Relaxed crystal structures

Fe3IrSb8 (P2/m), relaxed in r2SCAN:
{"group": "P2/m", "cell": {"a": 5.636, "b": 3.546, "c": 13.075, "beta": 90.25}, "sites": [["Fe", "1a", 0, 0, 0], ["Fe", "2n", 0.5028, 0.5, 0.7519], ["Ir", "1c", 0, 0, 0.5], ["Sb", "2m", 0.2001, 0, 0.6832], ["Sb", "2m", 0.1959, 0, 0.1759], ["Sb", "2n", 0.2961, 0.5, 0.9322], ["Sb", "2n", 0.305, 0.5, 0.4293]]}

MnFeSb2 (P-3m1), relaxed in r2SCAN:
{"group": "P-3m1", "cell": {"a": 4.158, "c": 5.473}, "sites": [["Fe", "1a", 0, 0, 0], ["Mn", "1b", 0, 0, 0.5], ["Sb", "2d", "1/3", "2/3", 0.2339]]}

FeRhSb (F-43m), relaxed in PBE:
{"group": "F-43m", "cell": {"a": 6.063}, "sites": [["Fe", "4a", 0, 0, 0], ["Sb", "4b", 0.5, 0.5, 0.5], ["Rh", "4c", 0.25, 0.25, 0.25]]}

FePtSb (F-43m), relaxed in r2SCAN:
{"group": "F-43m", "cell": {"a": 6.152}, "sites": [["Fe", "4a", 0, 0, 0], ["Sb", "4b", 0.5, 0.5, 0.5], ["Pt", "4c", 0.25, 0.25, 0.25]]}

Fe3Rh4Sb5 (P-43m), relaxed in r2SCAN:
{"group": "P-43m", "cell": {"a": 6.153}, "sites": [["Sb", "1a", 0, 0, 0], ["Fe", "3c", 0, 0.5, 0.5], ["Sb", "1b", 0.5, 0.5, 0.5], ["Sb", "3d", 0.5, 0, 0], ["Rh", "4e", 0.2562, 0.2562, 0.2562]]}

Mn3FeSb4 (Cmce), relaxed in r2SCAN:
{"group": "Cmce", "cell": {"a": 8.308, "b": 14.408, "c": 5.61}, "sites": [["Fe", "4a", 0, 0, 0], ["Mn", "4b", 0.5, 0, 0], ["Mn", "8c", 0.25, 0.25, 0], ["Sb", "8f", 0, 0.1649, 0.2446], ["Sb", "8e", 0.25, 0.4187, 0.25]]}

Mn2FeSb2 (P3m1), relaxed in r2SCAN:
{"group": "P3m1", "cell": {"a": 4.307, "c": 5.732}, "sites": [["Mn", "1a", 0, 0, 0], ["Mn", "1a", 0, 0, 0.498], ["Fe", "1b", "1/3", "2/3", 0.7058], ["Sb", "1b", "1/3", "2/3", 0.2438], ["Sb", "1c", "2/3", "1/3", 0.7429]]}

FeRuSb (F-43m), relaxed in r2SCAN:
{"group": "F-43m", "cell": {"a": 6.008}, "sites": [["Fe", "4a", 0, 0, 0], ["Sb", "4b", 0.5, 0.5, 0.5], ["Ru", "4c", 0.25, 0.25, 0.25]]}
